Relaxed surfaces of ScCoB2 (Pnma)

Miller indices refer to the conventional cell with roughly a = 5.5 Å, b = 5.1 Å, c = 5.8 Å. A slab's termination, or an adsorbate's site, needn't be the most stable one. Unless it was free, the lattice is the bulk crystal's, which may come from another functional.

A (010) slab with Co2Sc2 beyond the crystal's formula (B16Co10Sc10), relaxed in r2SCAN:
36
Lattice="5.4947 0 0 0 5.781 0 0 0 24.9906" pbc="T T F"
Sc 2.765 3.686 7.52
Sc 0.018 4.985 7.52
Co 1.741 1.124 7.714
Co 4.488 1.766 7.714
B 3.444 0.244 8.255
B 0.696 2.646 8.255
B 4.725 3.164 9.114
B 1.978 5.508 9.114
Co 0.995 3.891 9.935
Co 3.742 4.781 9.935
Sc 0.027 0.934 10.032
Sc 2.775 1.957 10.032
B 4.755 3.142 10.816
B 2.008 5.53 10.816
B 3.518 0.222 11.653
B 0.771 2.668 11.653
Co 1.758 0.991 12.495
Co 4.506 1.899 12.495
Sc 2.741 3.836 12.495
Sc 5.488 4.835 12.495
B 3.518 0.222 13.337
B 0.771 2.668 13.337
B 4.755 3.142 14.174
B 2.008 5.53 14.174
Sc 0.027 0.934 14.959
Sc 2.775 1.957 14.959
Co 0.995 3.891 15.055
Co 3.742 4.781 15.055
B 4.725 3.164 15.877
B 1.978 5.508 15.877
B 3.444 0.244 16.736
B 0.696 2.646 16.736
Co 1.741 1.124 17.277
Co 4.488 1.766 17.277
Sc 2.765 3.686 17.471
Sc 0.018 4.985 17.471

A (010) slab with Co4Sc2 beyond the crystal's formula (B32Co20Sc18), relaxed in r2SCAN:
70
Lattice="7.9757 0 0 0.4048 7.9654 0 0 0 24.9906" pbc="T T F"
Sc 7.626 3.231 7.521
Sc 4.772 4.597 7.512
Sc 3.59 7.512 7.527
Co 5.77 0.507 7.735
Co 2.181 4.442 7.739
Co 7.808 5.889 7.702
Co 3.631 2.112 7.762
B 5.974 6.646 8.24
B 5.43 2.381 8.298
B 1.822 2.675 8.34
B 1.61 6.257 8.304
B 2.395 1.249 9.118
B 6.767 1.639 9.121
B 6.616 5.223 9.091
B 3.038 5.612 9.11
Co 0.666 2.062 9.946
Sc 7.769 7.39 9.889
Sc 4.636 0.638 10.017
Co 6.129 3.416 9.962
Sc 0.853 4.629 10.035
Co 4.887 5.991 9.953
Co 2.373 7.363 9.972
Sc 3.516 3.367 10.067
B 2.397 1.269 10.822
B 6.775 1.627 10.816
B 6.636 5.301 10.804
B 3.006 5.607 10.829
B 5.958 6.709 11.646
B 5.392 2.397 11.656
B 1.715 2.688 11.656
B 1.617 6.372 11.655
Sc 0.678 0.624 12.495
Co 6.057 0.6 12.495
Co 3.494 1.965 12.495
Sc 7.499 3.323 12.495
Co 2.262 4.558 12.495
Sc 4.912 4.644 12.495
Co 7.706 5.939 12.495
Sc 3.729 7.311 12.495
B 5.392 2.397 13.334
B 1.715 2.688 13.334
B 1.617 6.372 13.335
B 5.958 6.709 13.345
B 2.397 1.269 14.168
B 6.775 1.627 14.174
B 6.636 5.301 14.187
B 3.006 5.607 14.162
Sc 3.516 3.367 14.923
Sc 4.636 0.638 14.974
Co 0.666 2.062 15.044
Co 6.129 3.416 15.029
Sc 0.853 4.629 14.955
Co 4.887 5.991 15.038
Co 2.373 7.363 15.019
Sc 7.769 7.39 15.102
B 2.395 1.249 15.872
B 6.767 1.639 15.87
B 6.616 5.223 15.899
B 3.038 5.612 15.88
B 5.43 2.381 16.693
B 1.822 2.675 16.651
B 1.61 6.257 16.687
B 5.974 6.646 16.751
Co 3.631 2.112 17.228
Co 5.77 0.507 17.255
Co 2.181 4.442 17.252
Co 7.808 5.889 17.288
Sc 7.626 3.231 17.47
Sc 4.772 4.597 17.478
Sc 3.59 7.512 17.464

A (010) slab with Co3Sc3 beyond the crystal's formula (B34Co20Sc20), relaxed in r2SCAN:
74
Lattice="5.781 0 0 0 10.9893 0 0 0 26.6743" pbc="T T F"
B 3.275 0.707 7.577
Sc 0.873 0.025 8.324
Sc 2.081 2.737 8.261
Sc 0.785 5.521 8.371
Sc 2.084 8.256 8.354
Co 4.706 1.717 8.456
Co 4.009 4.478 8.539
Co 4.652 7.259 8.536
Co 3.914 10.05 8.489
B 5.53 3.432 9.09
B 3.137 6.187 9.087
B 5.51 8.962 9.064
B 3.052 0.755 9.223
B 2.62 4.717 9.945
B 0.29 1.988 9.961
B 0.257 7.486 9.952
B 2.619 10.191 9.992
Sc 4.855 0.029 10.844
Co 1.896 0.978 10.827
Sc 3.831 2.773 10.839
Co 0.983 3.771 10.774
Co 1.873 6.477 10.766
Co 0.984 9.238 10.771
Sc 4.843 5.525 10.871
Sc 3.827 8.26 10.87
B 0.255 2.011 11.655
B 2.637 4.751 11.651
B 0.24 7.502 11.653
B 2.652 10.23 11.679
B 3.124 0.772 12.5
B 5.554 3.517 12.493
B 3.105 6.26 12.494
B 5.555 9.012 12.495
Sc 0.941 -0.001 13.337
Co 4.796 1.757 13.337
Sc 1.951 2.738 13.337
Co 3.873 4.506 13.337
Sc 0.938 5.487 13.337
Co 4.779 7.255 13.337
Sc 1.936 8.228 13.337
Co 3.881 9.995 13.337
B 3.124 0.772 14.175
B 5.554 3.517 14.181
B 3.105 6.26 14.18
B 5.555 9.012 14.18
B 0.255 2.011 15.019
B 2.637 4.751 15.023
B 0.24 7.502 15.022
B 2.652 10.23 14.995
Sc 4.855 0.029 15.83
Co 1.896 0.978 15.847
Sc 3.831 2.773 15.835
Sc 4.843 5.525 15.803
Sc 3.827 8.26 15.804
Co 0.983 3.771 15.9
Co 1.873 6.477 15.908
Co 0.984 9.238 15.903
B 0.29 1.988 16.714
B 2.62 4.717 16.729
B 0.257 7.486 16.722
B 2.619 10.191 16.683
B 3.052 0.755 17.451
B 5.53 3.432 17.585
B 3.137 6.187 17.587
B 5.51 8.962 17.61
Co 4.009 4.478 18.135
Co 4.652 7.259 18.138
Co 4.706 1.717 18.219
Co 3.914 10.05 18.185
Sc 0.785 5.521 18.304
Sc 2.084 8.256 18.321
Sc 0.873 0.025 18.35
Sc 2.081 2.737 18.413
B 3.275 0.707 19.097

A (010) slab with Co4Sc8 beyond the crystal's formula (B32Co20Sc24), relaxed in r2SCAN:
76
Lattice="5.4947 0 0 0 11.562 0 0 0 30.0359" pbc="T T F"
Sc 5.095 9.174 8.364
Sc 2.348 11.06 8.364
Sc 0.011 0.902 9.984
Sc 2.758 7.769 9.984
Sc 2.75 2.144 10.063
Sc 0.003 6.527 10.063
Co 1.051 9.749 10.133
Co 3.798 10.484 10.133
Co 1.009 4.028 10.246
Co 3.757 4.644 10.246
B 4.791 8.783 10.7
B 2.043 11.451 10.7
B 4.822 3.174 10.838
B 2.074 5.497 10.838
B 3.537 0.286 11.631
B 0.79 8.385 11.631
B 0.787 2.626 11.659
B 3.534 6.045 11.659
Co 1.777 0.989 12.478
Co 4.513 1.891 12.469
Co 1.766 6.78 12.469
Co 4.525 7.683 12.478
Sc 2.74 9.617 12.49
Sc 5.487 10.616 12.49
Sc 2.742 3.819 12.584
Sc 5.49 4.853 12.584
B 3.51 0.242 13.337
B 0.76 2.631 13.35
B 3.508 6.04 13.35
B 0.763 8.429 13.337
B 4.743 3.105 14.181
B 1.996 5.566 14.181
B 4.737 8.913 14.172
B 1.989 11.32 14.172
Sc 0.022 0.925 15.018
Sc 2.768 1.937 15.018
Co 1.014 3.884 15.018
Co 3.761 4.788 15.018
Sc 0.021 6.734 15.018
Sc 2.769 7.747 15.018
Co 1.008 9.648 15.018
Co 3.755 10.586 15.018
B 4.743 3.105 15.855
B 1.996 5.566 15.855
B 4.737 8.913 15.864
B 1.989 11.32 15.864
B 3.51 0.242 16.699
B 0.76 2.631 16.686
B 3.508 6.04 16.686
B 0.763 8.429 16.699
Sc 2.742 3.819 17.452
Sc 5.49 4.853 17.452
Sc 2.74 9.617 17.546
Sc 5.487 10.616 17.546
Co 1.777 0.989 17.558
Co 4.513 1.891 17.567
Co 1.766 6.78 17.567
Co 4.525 7.683 17.558
B 3.537 0.286 18.405
B 0.787 2.626 18.377
B 3.534 6.045 18.377
B 0.79 8.385 18.405
B 4.822 3.174 19.198
B 2.074 5.497 19.198
B 4.791 8.783 19.336
B 2.043 11.451 19.336
Co 1.009 4.028 19.79
Co 3.757 4.644 19.79
Co 1.051 9.749 19.903
Co 3.798 10.484 19.903
Sc 2.75 2.144 19.973
Sc 0.003 6.527 19.973
Sc 0.011 0.902 20.052
Sc 2.758 7.769 20.052
Sc 5.095 9.174 21.672
Sc 2.348 11.06 21.672
